Relaxed structures from a DFT study of the aqueous cleavage of the Si-N bond of Si(NH2)3-NHSi(OH)3 (a cluster model of silicon nitride) by acid hydrolysis with H3O⁺; 3 further explicit waters

They can include metastable forms and fragments. Learned potentials proposed many of the starting structures.

The reactants' complex (19 H, 4 N, 7 O and 2 Si atoms, charge +1, singlet), relaxed in B3LYP-D4 in a continuum of water:
32
pbc="F F F"
N 0.08 -2.748 -1.205
Si 0.032 -1.091 -0.904
N -1.385 -0.323 -1.821
N 1.367 -0.211 -1.523
N -0.329 -0.782 0.727
Si -1.099 0.547 1.517
O -2.608 0.176 2.025
O -1.216 1.762 0.421
O -0.282 0.964 2.87
O 1.257 2.403 -0.492
O -3.704 -1.035 -0.232
O 3.311 -0.729 0.767
O 2.235 1.587 1.943
H 0.588 -3.139 -1.995
H -0.603 -3.4 -0.824
H -2.293 -0.655 -1.432
H -1.379 -0.539 -2.826
H 1.526 -0.229 -2.533
H 2.247 -0.412 -1.033
H -0.052 -1.539 1.355
H -3.151 -0.269 1.334
H -1.397 0.702 -1.729
H 0.66 1.214 2.706
H 1.347 1.552 -1.003
H 1.497 3.122 -1.096
H -0.375 2.15 0.072
H -3.828 -1.992 -0.125
H -4.564 -0.707 -0.539
H 4.278 -0.692 0.816
H 3.004 0.079 1.236
H 2.825 2.186 2.425
H 2.011 2.049 1.099

The products' complex (19 H, 4 N, 7 O and 2 Si atoms, charge +1, singlet), relaxed in B3LYP-D4 in a continuum of water:
32
pbc="F F F"
N -0.237 1.919 -0.016
Si -1.441 0.511 0.647
N -1.639 1.608 2.296
N -2.92 1.65 -0.054
N 2.544 0.836 -0.594
Si 2.219 -0.693 -1.3
O 3.411 -1.336 -2.238
O 0.975 -0.57 -2.351
O 1.87 -1.638 -0.006
O -2.714 -0.545 1.16
O 1.618 -4.303 -0.302
O -1.234 -0.204 -0.933
O -0.164 -0.281 1.472
H -0.166 2.753 0.574
H -0.499 2.253 -0.949
H -1.881 2.597 2.174
H -2.367 1.203 2.891
H -3.128 1.382 -1.02
H -3.782 1.497 0.479
H 3.101 0.859 0.261
H 4.304 -1.389 -1.865
H 0.101 -0.399 -1.895
H 1.779 -2.619 -0.133
H 1.47 -4.558 -1.226
H 2.84 1.593 -1.211
H -0.772 1.583 2.841
H -2.756 2.662 -0.063
H 2.434 -4.765 -0.05
H -1.764 -1.007 -1.032
H 0.732 1.552 -0.112
H 0.431 -0.832 0.93
H -2.365 -1.32 1.621

An intermediate (19 H, 4 N, 7 O and 2 Si atoms, charge +1, singlet), relaxed in B3LYP-D4 in a continuum of water:
32
pbc="F F F"
N 1.114 1.326 2.143
Si 1.151 1.163 0.179
N 1.245 0.99 -1.784
N 2.158 -0.256 0.335
N -0.578 1.022 0.112
Si -1.762 0.405 1.182
O -2.139 1.532 2.322
O -1.166 -0.876 2.023
O -3.125 0.067 0.349
O -0.187 -1.569 -2.238
O 1.827 2.689 0.163
O 0.367 -2.377 0.327
O -2.892 -1.202 -2.003
H 0.754 0.492 2.619
H 2.05 1.503 2.521
H 2.203 1.014 -2.15
H 0.733 1.728 -2.279
H 2.697 -0.374 1.191
H 0.773 -3.226 0.557
H -0.982 1.241 -0.799
H -2.652 1.256 3.096
H -0.687 -1.558 1.493
H -3.054 -0.439 -0.506
H 0.025 -2.007 -1.377
H 0.824 0.09 -2.082
H 0.102 -2.189 -2.925
H 0.531 2.113 2.443
H 2.047 3.094 -0.687
H -1.926 -1.37 -2.143
H 1.097 -1.692 0.377
H -3.304 -2.079 -2.009
H 2.755 -0.51 -0.452

An intermediate (19 H, 4 N, 7 O and 2 Si atoms, charge +1, singlet), relaxed in B3LYP-D4 in a continuum of water:
32
pbc="F F F"
N -1.192 2.687 1.366
Si -0.757 1.164 0.717
N -1.349 -0.343 1.4
N -2.266 1.208 -0.523
N 0.42 1.018 -0.553
Si 0.474 0.275 -2.086
O 1.891 -0.524 -2.304
O 0.384 1.416 -3.266
O -0.829 -0.714 -2.265
O -0.667 -2.471 -0.199
O 2.029 -2.363 -0.264
O 2.521 -0.692 1.827
O 0.733 1.149 1.982
H -0.591 3.215 1.991
H -1.945 3.258 0.993
H -2.364 -0.446 1.44
H -0.98 -0.591 2.317
H -2.25 0.404 -1.165
H -3.177 1.202 -0.051
H 1.329 1.397 -0.283
H 2.078 -1.23 -1.638
H 0.495 1.14 -4.188
H -0.867 -1.483 -1.644
H 1.434 0.407 1.909
H -1.23 -3.237 -0.014
H -0.939 -1.745 0.449
H 1.064 -2.583 -0.198
H 2.502 -3.208 -0.307
H 3.394 -0.296 1.681
H 2.383 -1.315 1.067
H 0.52 1.256 2.924
H -2.249 2.046 -1.112

An intermediate (19 H, 4 N, 7 O and 2 Si atoms, charge +1, singlet), relaxed in B3LYP-D4 in a continuum of water:
32
pbc="F F F"
N -0.555 2.506 1.896
Si -0.488 0.986 1.091
N -1.377 -0.42 1.7
N -2.208 1.506 0.117
N 0.304 0.806 -0.463
Si -0.141 0.257 -2.003
O 1.307 -0.142 -2.706
O -0.959 1.322 -2.957
O -1.2 -0.991 -1.96
O -0.487 -2.497 0.215
O 1.877 -1.705 1.043
O 3.267 -1.147 -1.054
O 1.025 0.478 1.91
H -1.216 3.245 1.677
H 0.246 2.858 2.413
H -2.395 -0.377 1.72
H -1.065 -0.742 2.617
H -2.611 0.749 -0.444
H -2.941 1.791 0.774
H 1.316 0.885 -0.366
H 1.33 -0.363 -3.649
H -0.551 2.184 -3.123
H -1.004 -1.678 -1.28
H 3.699 -1.925 -1.442
H -0.93 -1.79 0.801
H -0.86 -3.353 0.473
H 1.036 -2.155 0.706
H 2.45 -1.503 0.217
H 2.623 -0.832 -1.732
H 1.554 -0.773 1.452
H 1.021 0.522 2.878
H -2.065 2.297 -0.518

An intermediate (19 H, 4 N, 7 O and 2 Si atoms, charge +1, singlet), relaxed in B3LYP-D4 in a continuum of water:
32
pbc="F F F"
N -0.184 -0.341 1.67
Si -0.381 -1.48 0.102
N -0.55 -2.567 -1.514
N 0.305 -2.789 0.931
N 0.726 -0.303 -0.813
Si -0.051 1.28 -1.383
O -0.576 2.012 -0.097
O 1.139 2.089 -2.163
O -1.129 0.809 -2.528
O 2.692 0.596 1.044
O -2.976 1.259 0.799
O -1.968 -1.088 -0.091
O 1.318 2.907 1.562
H -0.835 -0.606 2.416
H -0.381 0.641 1.425
H 0.321 -3.016 -1.821
H -1.229 -3.322 -1.367
H 0.445 -3.711 0.529
H 0.599 -2.752 1.903
H 1.178 -0.761 -1.615
H 0.583 2.666 0.93
H 1.446 1.779 -3.029
H -1.922 0.333 -2.236
H 3.572 0.757 0.672
H 1.526 -0.032 -0.19
H -0.903 -2.027 -2.312
H -3.03 1.436 1.75
H -2.126 1.688 0.496
H -2.387 -0.321 0.378
H 0.758 -0.361 2.076
H 1.693 3.732 1.218
H 2.327 1.492 1.258

An intermediate (19 H, 4 N, 7 O and 2 Si atoms, charge +1, singlet), relaxed in B3LYP-D4 in a continuum of water:
32
pbc="F F F"
N 0.396 -1.912 0.295
Si 1.49 -0.564 0.07
N 3.048 -0.481 0.769
N 2.209 -1.39 -1.553
N 0.711 0.348 1.719
Si -0.905 1.14 1.744
O -1.169 1.739 3.237
O -2.092 0.074 1.526
O -0.737 2.276 0.599
O -2.397 2.577 -1.38
O 0.955 0.675 -0.916
O -2.123 -1.403 -0.685
O -1.292 0.401 -2.613
H 0.093 -2.106 1.25
H -1.2 -1.707 -0.432
H 3.873 -0.883 0.333
H 1.399 1.073 1.961
H 2.884 -0.774 -2.018
H 2.688 -2.281 -1.389
H 0.78 -0.321 2.497
H -0.638 2.48 3.565
H -0.417 0.485 -2.177
H 0.504 1.431 -0.489
H -2.082 1.797 -1.91
H 3.238 -0.18 1.72
H -3.326 2.389 -1.172
H 0.687 -2.8 -0.114
H -2.2 -0.453 0.687
H -1.723 -0.304 -2.08
H -2.682 -2.194 -0.697
H -1.445 2.441 -0.105
H 1.472 -1.574 -2.242
